Relaxed structures from a DFT study of HF adsorbed on bare amorphous HfO2

They can include metastable forms and reference structures, such as a clean host or a free molecule. Learned potentials proposed many of the starting structures, and made any amorphous part.

A slab (FH7Hf28O59), relaxed in r2SCAN+rVV10 with the first 49 atoms held:
95
Lattice="11.0452 0 0 -0.3012 10.8186 0 0 0 28" pbc="T T F"
H 3.936 6.808 5
O 4.146 7.473 5.655
H 0.503 1.544 6.021
H 2.618 3.776 6.006
O 1.034 0.885 6.479
O 1.971 3.436 6.627
H 6.892 8.544 6.691
O 1.544 9.102 6.869
O 9.528 8.735 7.066
Hf 3.057 7.979 7.209
H 4.377 10.627 7.22
O 2.018 6.307 7.3
O 4.565 9.685 7.311
O 6.901 8.257 7.61
Hf -0.088 9.996 7.559
O 10.165 4.413 7.75
Hf 2.333 1.742 7.914
O 4.261 1.958 7.916
Hf 1.026 4.792 7.981
H 6.879 6.044 7.958
O 9.872 0.572 8.287
O 6.962 5.309 8.578
O 7.571 2.533 8.751
Hf 8.725 8.243 8.782
O 1.72 0.124 8.932
Hf 5.617 9.168 9.042
O 1.548 3.061 9.13
Hf 8.717 4.309 9.109
O 3.958 7.954 9.117
Hf 5.618 2.347 9.356
O 9.403 6.454 9.389
O 10.53 9.066 9.431
O 5.564 0.263 9.567
Hf 8.797 1.012 9.78
O 7.66 9.826 9.836
O 0.983 5.385 9.872
O 5.046 4.194 9.951
O 6.887 7.56 9.973
O 9.74 2.813 10.215
Hf 6.206 5.764 10.69
O 1.466 8.172 10.661
Hf 0.733 10.249 10.7
Hf -0.152 6.857 10.828
Hf 0.517 3.438 10.92
O 7.726 4.499 10.956
O 4.279 2.079 11.061
O 6.846 1.814 11.203
Hf 3.387 7.977 11.179
O 5.192 9.052 11.168
O 9.962 0.187 11.287
O 4.148 6.136 11.347
O 1.007 1.505 11.386
O 2.831 10.158 11.519
Hf 5.116 0.285 11.643
O 10.286 5.056 11.597
Hf 3.973 3.957 11.726
Hf 7.387 8.726 11.75
O 9.445 8.109 11.825
O 1.996 4.197 12.184
O 6.836 6.863 12.378
O 5.707 4.435 12.646
O 6.654 10.446 12.579
Hf 7.391 3.104 12.659
O 0.482 9.921 12.781
O 0.488 6.822 12.9
Hf 10.746 1.044 13.031
O -0.082 3.136 13.186
O 3.186 8.076 13.338
O 8.751 1.674 13.398
O 4.423 0.305 13.524
O 3.739 2.961 13.542
Hf 10.252 5.119 13.576
O 8.298 4.713 13.702
Hf 10.207 8.579 13.782
H 4.507 7.957 13.915
O 7.975 8.708 13.9
Hf 2.308 10.223 13.944
O 1.54 1.286 14.136
Hf 1.884 3.349 14.053
O 6.249 2.433 14.187
Hf 7.431 6.575 14.25
Hf 1.918 6.768 14.32
Hf 7.644 10.792 14.268
F 5.415 7.962 14.376
O 9.686 10.467 14.45
O 3.319 5.273 14.596
O 9.482 6.786 14.589
Hf 5.033 4.126 14.816
O 0.807 4.994 14.833
O 1.007 8.455 14.911
Hf 4.938 1.024 15.357
O 6.29 5.55 15.417
O 6.666 0.121 15.714
O 3.096 10.602 15.695
O 4.475 2.795 16.152

A slab (FH7Hf28O59), relaxed in r2SCAN+rVV10 with the first 49 atoms held:
95
Lattice="11.0452 0 0 -0.3012 10.8186 0 0 0 28" pbc="T T F"
H 3.936 6.808 5
O 4.146 7.473 5.655
H 0.503 1.544 6.021
H 2.618 3.776 6.006
O 1.034 0.885 6.479
O 1.971 3.436 6.627
H 6.892 8.544 6.691
O 1.544 9.102 6.869
O 9.528 8.735 7.066
Hf 3.057 7.979 7.209
H 4.377 10.627 7.22
O 2.018 6.307 7.3
O 4.565 9.685 7.311
O 6.901 8.257 7.61
Hf -0.088 9.996 7.559
O 10.165 4.413 7.75
Hf 2.333 1.742 7.914
O 4.261 1.958 7.916
Hf 1.026 4.792 7.981
H 6.879 6.044 7.958
O 9.872 0.572 8.287
O 6.962 5.309 8.578
O 7.571 2.533 8.751
Hf 8.725 8.243 8.782
O 1.72 0.124 8.932
Hf 5.617 9.168 9.042
O 1.548 3.061 9.13
Hf 8.717 4.309 9.109
O 3.958 7.954 9.117
Hf 5.618 2.347 9.356
O 9.403 6.454 9.389
O 10.53 9.066 9.431
O 5.564 0.263 9.567
Hf 8.797 1.012 9.78
O 7.66 9.826 9.836
O 0.983 5.385 9.872
O 5.046 4.194 9.951
O 6.887 7.56 9.973
O 9.74 2.813 10.215
Hf 6.206 5.764 10.69
O 1.466 8.172 10.661
Hf 0.733 10.249 10.7
Hf -0.152 6.857 10.828
Hf 0.517 3.438 10.92
O 7.726 4.499 10.956
O 4.279 2.079 11.061
O 6.846 1.814 11.203
Hf 3.387 7.977 11.179
O 5.192 9.052 11.168
O 9.939 0.183 11.301
O 4.147 6.144 11.315
O 0.983 1.49 11.371
O 2.823 10.214 11.515
O 10.297 5.042 11.603
Hf 5.064 0.291 11.664
Hf 3.902 4 11.657
Hf 7.379 8.712 11.735
O 9.421 8.08 11.84
O 1.956 4.168 12.198
O 6.76 6.886 12.413
O 5.704 4.444 12.627
O 6.676 10.432 12.566
Hf 7.342 3.087 12.688
O 0.475 9.9 12.767
O 0.486 6.809 12.885
Hf 10.757 1.048 13.025
O 3.038 8.154 13.241
O -0.08 3.093 13.253
O 8.702 1.651 13.422
O 3.803 2.97 13.355
O 4.493 0.254 13.595
Hf 10.366 5.054 13.583
O 8.368 4.656 13.684
Hf 10.234 8.545 13.79
O 7.936 8.648 13.936
Hf 2.33 10.141 13.872
O 1.568 1.244 14.076
Hf 2.031 3.244 14.163
Hf 7.559 6.48 14.188
Hf 7.657 10.752 14.225
O 3.442 5.444 14.342
Hf 1.948 6.796 14.269
O 6.214 2.529 14.37
O 9.656 10.441 14.422
O 9.563 6.735 14.604
Hf 4.986 4.224 14.671
O 0.942 4.97 14.821
O 0.98 8.461 14.908
O 6.237 5.675 15.325
Hf 4.637 1.158 15.508
O 3.64 2.961 15.717
O 2.953 10.611 15.692
O 6.305 10.793 15.699
H 6.664 0.086 16.659
F 5.293 1.266 17.348

A slab (FH7Hf28O59), relaxed in r2SCAN+rVV10 with the first 49 atoms held:
95
Lattice="11.0452 0 0 -0.3012 10.8186 0 0 0 28" pbc="T T F"
H 3.936 6.808 5
O 4.146 7.473 5.655
H 0.503 1.544 6.021
H 2.618 3.776 6.006
O 1.034 0.885 6.479
O 1.971 3.436 6.627
H 6.892 8.544 6.691
O 1.544 9.102 6.869
O 9.528 8.735 7.066
Hf 3.057 7.979 7.209
H 4.377 10.627 7.22
O 2.018 6.307 7.3
O 4.565 9.685 7.311
O 6.901 8.257 7.61
Hf -0.088 9.996 7.559
O 10.165 4.413 7.75
Hf 2.333 1.742 7.914
O 4.261 1.958 7.916
Hf 1.026 4.792 7.981
H 6.879 6.044 7.958
O 9.872 0.572 8.287
O 6.962 5.309 8.578
O 7.571 2.533 8.751
Hf 8.725 8.243 8.782
O 1.72 0.124 8.932
Hf 5.617 9.168 9.042
O 1.548 3.061 9.13
Hf 8.717 4.309 9.109
O 3.958 7.954 9.117
Hf 5.618 2.347 9.356
O 9.403 6.454 9.389
O 10.53 9.066 9.431
O 5.564 0.263 9.567
Hf 8.797 1.012 9.78
O 7.66 9.826 9.836
O 0.983 5.385 9.872
O 5.046 4.194 9.951
O 6.887 7.56 9.973
O 9.74 2.813 10.215
Hf 6.206 5.764 10.69
O 1.466 8.172 10.661
Hf 0.733 10.249 10.7
Hf -0.152 6.857 10.828
Hf 0.517 3.438 10.92
O 7.726 4.499 10.956
O 4.279 2.079 11.061
O 6.846 1.814 11.203
Hf 3.387 7.977 11.179
O 5.192 9.052 11.168
O 9.942 0.191 11.288
O 4.168 6.135 11.318
O 0.992 1.492 11.373
Hf 5.138 0.292 11.646
O 10.317 5.051 11.614
O 2.808 10.187 11.551
Hf 7.391 8.72 11.748
Hf 4.011 3.96 11.755
O 9.416 8.089 11.836
O 2.039 4.088 12.143
O 6.773 6.892 12.413
Hf 7.473 3.127 12.618
O 5.772 4.431 12.633
O 6.681 10.449 12.576
O 0.467 9.932 12.722
O 0.472 6.849 12.95
Hf 10.753 1.05 13.025
O -0.056 3.132 13.187
O 3.071 8.126 13.261
O 8.752 1.663 13.401
O 4.457 0.204 13.54
O 3.831 2.836 13.573
Hf 10.396 5.159 13.606
O 8.401 4.72 13.688
Hf 10.275 8.553 13.8
Hf 2.28 10.077 13.763
O 7.925 8.667 13.945
Hf 1.94 3.284 14.012
O 1.551 1.248 14.115
O 6.321 2.54 14.203
O 3.426 5.239 14.187
Hf 7.579 6.54 14.202
Hf 7.671 10.769 14.265
O 9.695 10.451 14.431
Hf 2.101 6.79 14.487
Hf 5.083 4.251 14.749
O 9.579 6.787 14.672
O 0.956 4.944 14.831
O 1.025 8.649 14.818
Hf 5 1.234 15.191
O 6.252 5.765 15.345
O 6.647 0.243 15.658
O 3.13 10.629 15.692
O 4.494 2.932 16.11
F 2.733 7.056 16.269
H 2.663 10.409 16.502

A slab (FH7Hf28O59), relaxed in r2SCAN+rVV10 with the first 49 atoms held:
95
Lattice="11.0452 0 0 -0.3012 10.8186 0 0 0 28" pbc="T T F"
H 3.936 6.808 5
O 4.146 7.473 5.655
H 0.503 1.544 6.021
H 2.618 3.776 6.006
O 1.034 0.885 6.479
O 1.971 3.436 6.627
H 6.892 8.544 6.691
O 1.544 9.102 6.869
O 9.528 8.735 7.066
Hf 3.057 7.979 7.209
H 4.377 10.627 7.22
O 2.018 6.307 7.3
O 4.565 9.685 7.311
O 6.901 8.257 7.61
Hf -0.088 9.996 7.559
O 10.165 4.413 7.75
Hf 2.333 1.742 7.914
O 4.261 1.958 7.916
Hf 1.026 4.792 7.981
H 6.879 6.044 7.958
O 9.872 0.572 8.287
O 6.962 5.309 8.578
O 7.571 2.533 8.751
Hf 8.725 8.243 8.782
O 1.72 0.124 8.932
Hf 5.617 9.168 9.042
O 1.548 3.061 9.13
Hf 8.717 4.309 9.109
O 3.958 7.954 9.117
Hf 5.618 2.347 9.356
O 9.403 6.454 9.389
O 10.53 9.066 9.431
O 5.564 0.263 9.567
Hf 8.797 1.012 9.78
O 7.66 9.826 9.836
O 0.983 5.385 9.872
O 5.046 4.194 9.951
O 6.887 7.56 9.973
O 9.74 2.813 10.215
Hf 6.206 5.764 10.69
O 1.466 8.172 10.661
Hf 0.733 10.249 10.7
Hf -0.152 6.857 10.828
Hf 0.517 3.438 10.92
O 7.726 4.499 10.956
O 4.279 2.079 11.061
O 6.846 1.814 11.203
Hf 3.387 7.977 11.179
O 5.192 9.052 11.168
O 9.927 0.15 11.286
O 4.137 6.126 11.344
O 0.96 1.478 11.352
O 10.305 5.04 11.595
O 2.809 10.214 11.558
Hf 5.148 0.299 11.658
Hf 7.385 8.719 11.746
Hf 3.967 3.947 11.77
O 9.413 8.066 11.853
O 2.015 4.119 12.176
O 6.76 6.903 12.414
Hf 7.442 3.122 12.625
O 6.665 10.43 12.596
O 5.734 4.457 12.668
O 0.469 9.852 12.723
O 0.501 6.846 12.884
Hf 10.721 1.017 12.996
O 10.952 3.089 13.242
O 3.066 8.155 13.223
O 8.739 1.642 13.386
O 4.442 0.29 13.549
Hf 10.389 5.111 13.571
O 3.762 3.048 13.727
O 8.4 4.693 13.686
Hf 10.252 8.553 13.793
Hf 2.31 10.138 13.752
O 7.959 8.667 13.944
O 1.533 1.119 14.002
O 6.292 2.463 14.117
Hf 1.84 3.15 14.228
Hf 7.616 6.532 14.186
Hf 2.012 6.812 14.315
Hf 7.664 10.775 14.275
O 9.699 10.44 14.437
O 9.614 6.766 14.632
O 0.966 5.028 14.742
O 3.565 5.63 14.713
Hf 5.089 4.353 14.843
O 1.076 8.535 14.9
Hf 5.056 1.289 15.263
O 6.383 5.78 15.413
O 6.658 0.216 15.687
O 3.104 10.732 15.701
F 1.948 2.841 16.12
O 4.849 2.988 16.233
H 2.791 0 16.438
